Relaxed point defects in RhSbTe (P213)

Each is one defect in a periodic cell, named by the atoms that it adds and removes. Nearby atoms may have rearranged, and its site needn't be the most stable one. Unless it was free, the lattice is the bulk crystal's, which may come from another functional.

Te in place of one Sb atom (Rh36Sb35Te37, charge +1), relaxed in r2SCAN+rVV10:
108
Lattice="0 -6.4222 -12.8443 -12.8443 0 6.4222 -6.4222 12.8443 0" pbc="T T T"
Sb -5.608 -0.812 -10.456
Sb -5.616 5.607 -10.454
Te -4.023 -4.027 -10.445
Te -4.023 2.395 -10.448
Rh -6.428 -3.201 -9.646
Rh -9.644 -0.013 -9.619
Rh -3.222 -0.012 -9.622
Rh -6.429 3.221 -9.646
Rh -9.644 6.41 -9.619
Te -7.234 -5.611 -8.817
Sb -8.81 -2.393 -8.818
Sb -2.391 -2.396 -8.819
Te -7.232 0.812 -8.814
Sb -8.811 4.029 -8.812
Te -7.236 7.234 -8.814
Sb -10.449 -5.608 -7.239
Te -12.026 -2.396 -7.238
Te -5.604 -2.393 -7.243
Sb -10.456 0.821 -7.244
Sb -4.025 0.822 -7.239
Te -12.027 4.022 -7.236
Te -5.607 4.024 -7.236
Sb -10.45 7.238 -7.238
Rh -12.839 -6.408 -6.409
Rh -9.617 -3.228 -6.421
Rh -3.208 -3.226 -6.431
Rh -12.84 0.013 -6.413
Rh -6.412 0.011 -6.411
Rh -16.047 3.199 -6.439
Rh -9.621 3.187 -6.427
Rh -12.837 6.429 -6.412
Rh -6.421 6.431 -6.409
Sb -13.667 -4.019 -5.614
Sb -7.226 -4.031 -5.621
Te -15.253 -0.812 -5.614
Te -8.825 -0.812 -5.627
Te -2.406 -0.816 -5.611
Sb -13.665 2.397 -5.611
Sb -7.235 2.397 -5.606
Te -15.249 5.602 -5.61
Te -8.831 5.6 -5.609
Sb -7.251 8.812 -5.604
Te -10.466 -4.047 -4.041
Sb -12.044 -0.802 -4.04
Sb -5.599 -0.804 -4.036
Te -10.443 2.382 -4.008
Te -4.022 2.4 -4.02
Sb -12.03 5.6 -4.039
Sb -5.614 5.613 -4.031
Te -10.462 8.83 -4.015
Rh -12.842 -3.199 -3.229
Rh -6.439 -3.198 -3.223
Rh -9.645 -0.019 -3.195
Rh -3.221 -0.012 -3.197
Rh -12.854 3.213 -3.227
Rh -6.431 3.224 -3.227
Rh -16.071 6.42 -3.198
Rh -9.656 6.41 -3.199
Rh -6.431 9.643 -3.236
Te -8.833 -2.414 -2.42
Te -13.662 0.813 -2.39
Te -7.224 0.817 -2.388
Sb -15.236 4.026 -2.399
Sb -8.808 4.031 -2.389
Te -13.652 7.213 -2.389
Te -7.241 7.234 -2.391
Sb -8.808 10.455 -2.39
Te -12.047 -2.396 -0.808
Sb -10.452 0.83 -0.805
Sb -4.026 0.824 -0.812
Te -12.031 4.023 -0.814
Te -5.607 4.028 -0.816
Sb -16.88 7.227 -0.804
Sb -10.45 7.239 -0.809
Sb -4.031 7.245 -0.821
Te -5.609 10.449 -0.82
Te -12.022 10.451 -0.802
Rh -12.841 0.014 0.012
Rh -6.413 0.015 0.018
Rh -16.043 3.201 -0.011
Rh -9.622 3.203 -0.007
Rh -3.201 3.204 -0.011
Rh -12.839 6.43 0.016
Rh -6.417 6.436 0.013
Rh -16.039 9.621 -0.022
Rh -9.618 9.618 -0.009
Te -8.826 -0.807 0.82
Sb -13.663 2.399 0.818
Sb -7.238 2.403 0.819
Te -15.247 5.601 0.815
Te -8.825 5.606 0.815
Sb -13.651 8.816 0.825
Sb -7.238 8.822 0.817
Te -8.828 12.028 0.814
Sb -12.035 -0.808 2.389
Te -10.445 2.397 2.405
Sb -12.028 5.609 2.391
Te -16.858 8.824 2.383
Te -10.441 8.82 2.405
Sb -12.027 12.033 2.394
Rh -9.647 -0.013 3.225
Rh -12.852 3.223 3.198
Rh -16.07 6.413 3.215
Rh -12.85 9.644 3.199
Te -13.658 0.814 4.03
Sb -15.233 4.033 4.026
Te -13.658 7.232 4.028
Sb -15.228 10.453 4.025

Te in place of one Sb atom (Rh16Sb15Te17, charge +1), relaxed in HSE06:
48
Lattice="6.4222 -6.4222 -6.4222 6.4222 6.4222 -6.4222 6.4222 -6.4222 6.4222" pbc="T T T"
Sb 13.643 -0.82 -10.447
Sb 10.439 -2.393 -8.826
Sb 15.254 -5.598 -7.234
Te 13.658 -2.391 -7.233
Sb 8.826 0.816 -7.242
Te 7.232 4.024 -7.228
Rh 6.452 -6.406 -6.416
Rh 12.87 -6.414 -6.419
Rh 9.653 -3.226 -6.423
Rh 6.445 0.016 -6.419
Sb 12.05 -4.036 -5.637
Te 10.451 -0.811 -5.641
Sb 5.627 2.394 -5.608
Sb 13.651 -7.242 -4.03
Te 8.808 -4.046 -4.035
Te 15.23 -4.015 -4.02
Sb 7.213 -0.808 -4.034
Te 8.826 2.382 -4.014
Rh 9.613 -6.43 -3.206
Rh 16.029 -6.431 -3.21
Rh 6.412 -3.202 -3.228
Rh 12.818 -3.199 -3.233
Rh 9.611 -0.017 -3.209
Rh 6.406 3.217 -3.218
Sb 10.444 -8.824 -2.406
Te 5.609 -5.609 -2.409
Te 12.036 -5.626 -2.412
Sb 4.015 -2.397 -2.403
Te 10.415 -2.414 -2.428
Te 5.613 0.813 -2.406
Te 13.657 -8.816 -0.816
Sb 8.831 -5.621 -0.811
Te 7.218 -2.399 -0.812
Sb 2.416 0.81 -0.819
Rh 9.651 -9.642 -0.012
Rh 6.447 -6.407 0.007
Rh 3.23 -3.23 -0.01
Rh 9.656 -3.228 -0.021
Sb 12.043 -10.447 0.799
Te 10.451 -7.24 0.798
Sb 5.615 -4.031 0.806
Te 4.026 -0.818 0.8
Te 10.448 -0.806 0.798
Sb 7.238 -7.23 2.396
Te 8.839 -4.022 2.384
Rh 9.627 -6.431 3.207
Rh 6.414 -3.204 3.189
Te 5.62 -5.608 4.014

Te in place of one Sb atom (Rh16Sb15Te17, atomic moments summing to 0.9 μB), relaxed in HSE06:
48
Lattice="6.4222 -6.4222 -6.4222 6.4222 6.4222 -6.4222 6.4222 -6.4222 6.4222" pbc="T T T"
Sb 13.643 -0.821 -10.45
Sb 10.444 -2.382 -8.826
Te 12.027 0.812 -8.833
Sb 15.254 -5.598 -7.228
Te 13.66 -2.399 -7.241
Sb 8.827 0.817 -7.235
Te 7.237 4.019 -7.233
Rh 6.453 -6.407 -6.421
Rh 12.872 -6.415 -6.425
Rh 9.66 -3.231 -6.431
Rh 6.446 0.012 -6.42
Te 16.871 -7.229 -5.612
Sb 12.051 -4.043 -5.634
Te 10.449 -0.816 -5.629
Sb 5.626 2.386 -5.61
Sb 13.649 -7.247 -4.035
Te 8.818 -4.027 -4.037
Te 15.237 -4.003 -4.024
Sb 7.21 -0.81 -4.036
Sb 13.652 -0.814 -4.033
Te 8.826 2.393 -4.021
Rh 9.604 -6.419 -3.202
Rh 16.018 -6.42 -3.206
Rh 6.415 -3.21 -3.236
Rh 12.819 -3.21 -3.235
Rh 9.598 -0.006 -3.209
Rh 6.406 3.21 -3.223
Sb 10.446 -8.813 -2.403
Te 12.032 -5.631 -2.41
Sb 4.026 -2.386 -2.397
Te 10.429 -2.395 -2.416
Te 5.604 0.809 -2.407
Te 13.661 -8.823 -0.82
Sb 8.826 -5.617 -0.806
Te 7.221 -2.406 -0.819
Sb 2.415 0.811 -0.812
Rh 9.656 -9.642 -0.014
Rh 6.445 -6.414 -0.001
Rh 3.237 -3.231 -0.01
Rh 9.658 -3.231 -0.021
Sb 12.042 -10.454 0.797
Te 10.45 -7.238 0.808
Sb 5.621 -4.04 0.805
Te 4.029 -0.819 0.81
Te 8.835 -4.016 2.383
Rh 9.61 -6.427 3.212
Rh 6.412 -3.21 3.189
Te 5.616 -5.611 4.014
